Relaxed structures from a DFT study of CF adsorbed on bare Ge(100), with buckled dimers (p(2×2))

They can include metastable forms and reference structures, such as a clean host or a free molecule. Learned potentials proposed many of the starting structures, and made any amorphous part.

A slab (CFGe56H16, net moment 1 μB), relaxed in r2SCAN+rVV10 with the first 32 atoms held:
74
Lattice="11.3135 0 0 0 11.3135 0 0 0 27" pbc="T T F"
H 3.683 0.842 5.007
H 9.322 0.855 5
H 4.815 1.974 5.007
H 10.459 1.992 5
H 0.855 3.665 5
H 6.498 3.683 5.007
H 1.992 4.802 5
H 7.63 4.815 5.007
H 3.665 6.511 5
H 9.34 6.498 5.007
H 4.802 7.649 5
H 10.472 7.63 5.007
H 0.842 9.34 5.007
H 6.511 9.322 5
H 1.974 10.472 5.007
H 7.649 10.459 5
Ge 2.828 0 5.938
Ge 8.485 0 5.938
Ge 0 2.828 5.938
Ge 5.657 2.828 5.938
Ge 2.828 5.657 5.938
Ge 8.485 5.657 5.938
Ge 0 8.485 5.938
Ge 5.657 8.485 5.938
Ge 1.414 1.414 7.353
Ge 7.071 1.414 7.353
Ge 4.243 4.243 7.353
Ge 9.899 4.243 7.353
Ge 1.414 7.071 7.353
Ge 7.071 7.071 7.353
Ge 4.243 9.899 7.353
Ge 9.899 9.899 7.353
Ge 8.549 2.786 8.75
Ge 11.309 0.012 8.761
Ge 2.794 2.863 8.76
Ge 5.643 5.674 8.758
Ge 11.287 5.663 8.765
Ge 2.855 8.485 8.763
Ge 8.445 8.516 8.771
Ge 5.676 11.264 8.755
Ge 7.123 4.238 10.049
Ge 4.22 1.381 10.056
Ge 9.84 7.077 10.142
Ge 1.426 9.913 10.128
Ge 1.366 4.26 10.225
Ge 4.261 7.104 10.233
Ge 9.934 1.387 10.265
Ge 7.052 9.882 10.288
Ge 5.821 2.658 11.326
Ge 2.816 0.055 11.542
Ge 8.394 5.679 11.546
Ge 0.014 8.468 11.484
Ge 2.761 5.73 11.612
Ge 11.278 2.885 11.733
Ge 8.522 11.277 11.709
Ge 5.629 8.478 11.787
Ge 4.389 4.171 12.542
Ge 7.164 1.522 13.032
Ge 9.687 4.22 13.084
Ge 1.438 7.217 13.103
Ge 9.889 9.725 13.067
Ge 4.082 9.935 13.082
Ge 1.497 1.512 13.154
Ge 7.103 7.022 13.195
Ge 10.587 6.346 13.847
Ge 0.72 10.599 13.913
Ge 5.281 0.472 14.197
Ge 3.662 2.376 14.168
Ge 6.184 4.822 14.172
Ge 8.054 3.154 14.7
Ge 8.916 8.025 14.694
Ge 2.425 8.921 14.69
C 4.343 4.176 14.78
F 3.422 5.093 15.162

A slab (CFGe56H16, net moment 1 μB), relaxed in r2SCAN+rVV10 with the first 32 atoms held:
74
Lattice="11.3135 0 0 0 11.3135 0 0 0 27" pbc="T T F"
H 3.683 0.842 5.007
H 9.322 0.855 5
H 4.815 1.974 5.007
H 10.459 1.992 5
H 0.855 3.665 5
H 6.498 3.683 5.007
H 1.992 4.802 5
H 7.63 4.815 5.007
H 3.665 6.511 5
H 9.34 6.498 5.007
H 4.802 7.649 5
H 10.472 7.63 5.007
H 0.842 9.34 5.007
H 6.511 9.322 5
H 1.974 10.472 5.007
H 7.649 10.459 5
Ge 2.828 0 5.938
Ge 8.485 0 5.938
Ge 0 2.828 5.938
Ge 5.657 2.828 5.938
Ge 2.828 5.657 5.938
Ge 8.485 5.657 5.938
Ge 0 8.485 5.938
Ge 5.657 8.485 5.938
Ge 1.414 1.414 7.353
Ge 7.071 1.414 7.353
Ge 4.243 4.243 7.353
Ge 9.899 4.243 7.353
Ge 1.414 7.071 7.353
Ge 7.071 7.071 7.353
Ge 4.243 9.899 7.353
Ge 9.899 9.899 7.353
Ge 11.305 0.014 8.762
Ge 8.492 2.8 8.752
Ge 2.788 2.862 8.76
Ge 5.644 5.66 8.759
Ge 11.301 5.686 8.752
Ge 2.868 8.435 8.771
Ge 8.455 8.519 8.771
Ge 5.701 11.288 8.757
Ge 4.277 1.44 10.057
Ge 7.073 4.233 10.108
Ge 9.895 7.122 10.138
Ge 1.429 9.877 10.095
Ge 9.861 1.381 10.223
Ge 1.384 4.302 10.205
Ge 4.254 7.014 10.272
Ge 7.083 9.905 10.287
Ge 2.97 11.238 11.428
Ge 5.642 2.83 11.513
Ge 8.486 5.654 11.48
Ge 0 8.536 11.535
Ge 11.189 2.938 11.586
Ge 2.793 5.619 11.746
Ge 5.685 8.426 11.703
Ge 8.508 11.309 11.781
Ge 1.502 1.448 12.593
Ge 7.064 1.544 13.079
Ge 4.064 3.955 13.137
Ge 9.701 4.206 13.101
Ge 7.195 7.032 13.072
Ge 1.423 7.204 13.062
Ge 4.131 9.769 13.064
Ge 9.988 9.837 13.171
Ge 10.594 6.348 13.84
Ge 4.995 0.54 13.9
Ge 6.259 4.864 13.856
Ge 0.873 10.647 14.175
C 1.448 1.237 14.555
Ge 7.997 3.231 14.702
Ge 8.931 8.028 14.679
Ge 2.49 8.804 14.694
Ge 3.325 2.073 14.941
F 0.474 2.043 15.125

A slab (CFGe56H16, net moment 1 μB), relaxed in r2SCAN+rVV10 with the first 32 atoms held:
74
Lattice="11.3135 0 0 0 11.3135 0 0 0 27" pbc="T T F"
H 3.683 0.842 5.007
H 9.322 0.855 5
H 4.815 1.974 5.007
H 10.459 1.992 5
H 0.855 3.665 5
H 6.498 3.683 5.007
H 1.992 4.802 5
H 7.63 4.815 5.007
H 3.665 6.511 5
H 9.34 6.498 5.007
H 4.802 7.649 5
H 10.472 7.63 5.007
H 0.842 9.34 5.007
H 6.511 9.322 5
H 1.974 10.472 5.007
H 7.649 10.459 5
Ge 2.828 0 5.938
Ge 8.485 0 5.938
Ge 0 2.828 5.938
Ge 5.657 2.828 5.938
Ge 2.828 5.657 5.938
Ge 8.485 5.657 5.938
Ge 0 8.485 5.938
Ge 5.657 8.485 5.938
Ge 1.414 1.414 7.353
Ge 7.071 1.414 7.353
Ge 4.243 4.243 7.353
Ge 9.899 4.243 7.353
Ge 1.414 7.071 7.353
Ge 7.071 7.071 7.353
Ge 4.243 9.899 7.353
Ge 9.899 9.899 7.353
Ge 2.797 2.868 8.742
Ge 8.517 2.795 8.754
Ge -0.001 5.658 8.756
Ge 5.643 5.673 8.758
Ge 2.878 8.435 8.762
Ge 8.452 8.521 8.777
Ge 5.669 11.295 8.767
Ge 11.308 11.312 8.766
Ge 4.2 1.412 10.073
Ge 7.05 4.196 10.078
Ge 9.832 7.033 10.119
Ge 1.417 9.838 10.093
Ge 9.925 1.417 10.242
Ge 1.427 4.293 10.215
Ge 4.285 7.071 10.273
Ge 7.057 9.917 10.288
Ge 5.537 2.885 11.449
Ge 8.394 5.613 11.498
Ge 11.252 8.474 11.497
Ge 2.814 11.283 11.462
Ge 0.084 2.815 11.643
Ge 8.508 0.039 11.722
Ge 2.841 5.669 11.706
Ge 5.71 8.456 11.775
Ge 10.067 4.442 12.915
Ge 1.572 1.441 13.05
Ge 7.006 1.581 13.003
Ge 4.146 9.913 13.05
Ge 4.246 4.186 13.077
Ge 7.171 6.947 13.145
Ge 1.604 7.341 13.065
Ge 9.839 9.772 13.102
Ge 4.874 0.787 13.825
Ge 10.765 6.622 13.806
Ge 0.69 10.634 13.85
Ge 7.35 3.626 14.324
Ge 3.216 2.479 14.642
C 9.223 3.837 14.593
Ge 5.736 5.443 14.644
Ge 8.881 8.042 14.68
Ge 2.465 9.025 14.689
F 9.736 4.36 15.73

A slab (CFGe56H16, net moment 1 μB), relaxed in r2SCAN+rVV10 with the first 32 atoms held:
74
Lattice="11.3135 0 0 0 11.3135 0 0 0 27" pbc="T T F"
H 3.683 0.842 5.007
H 9.322 0.855 5
H 4.815 1.974 5.007
H 10.459 1.992 5
H 0.855 3.665 5
H 6.498 3.683 5.007
H 1.992 4.802 5
H 7.63 4.815 5.007
H 3.665 6.511 5
H 9.34 6.498 5.007
H 4.802 7.649 5
H 10.472 7.63 5.007
H 0.842 9.34 5.007
H 6.511 9.322 5
H 1.974 10.472 5.007
H 7.649 10.459 5
Ge 2.828 0 5.938
Ge 8.485 0 5.938
Ge 0 2.828 5.938
Ge 5.657 2.828 5.938
Ge 2.828 5.657 5.938
Ge 8.485 5.657 5.938
Ge 0 8.485 5.938
Ge 5.657 8.485 5.938
Ge 1.414 1.414 7.353
Ge 7.071 1.414 7.353
Ge 4.243 4.243 7.353
Ge 9.899 4.243 7.353
Ge 1.414 7.071 7.353
Ge 7.071 7.071 7.353
Ge 4.243 9.899 7.353
Ge 9.899 9.899 7.353
Ge 5.649 5.666 8.749
Ge 11.307 0 8.764
Ge 8.522 2.794 8.751
Ge 2.786 2.872 8.761
Ge 0.016 5.644 8.761
Ge 2.855 8.451 8.764
Ge 8.45 8.524 8.765
Ge 5.667 11.304 8.763
Ge 4.218 1.435 10.085
Ge 7.095 4.235 10.078
Ge 9.899 7.094 10.093
Ge 1.408 9.86 10.12
Ge 9.925 1.408 10.236
Ge 4.267 7.057 10.232
Ge 1.399 4.265 10.268
Ge 7.059 9.919 10.261
Ge 5.668 2.831 11.464
Ge 8.511 5.651 11.453
Ge 11.305 8.447 11.544
Ge 2.823 11.311 11.47
Ge 8.491 0.032 11.692
Ge 11.311 2.82 11.715
Ge 2.863 5.658 11.7
Ge 5.651 8.478 11.698
Ge 9.703 4.187 13.033
Ge 7.166 7.029 13.01
Ge 4.108 9.874 13.044
Ge 1.568 1.446 13.06
Ge 7.112 1.571 13.056
Ge 4.205 4.075 13.053
Ge 1.523 7.225 13.073
Ge 9.89 9.836 13.061
Ge 4.972 0.698 13.82
Ge 6.34 4.904 13.851
Ge 0.732 10.624 13.87
Ge 10.98 5.979 14.074
Ge 8.528 8.36 14.594
Ge 3.274 2.38 14.666
Ge 8.057 3.248 14.695
Ge 2.435 8.937 14.691
C 10.102 7.309 15.091
F 10.935 8.069 15.864
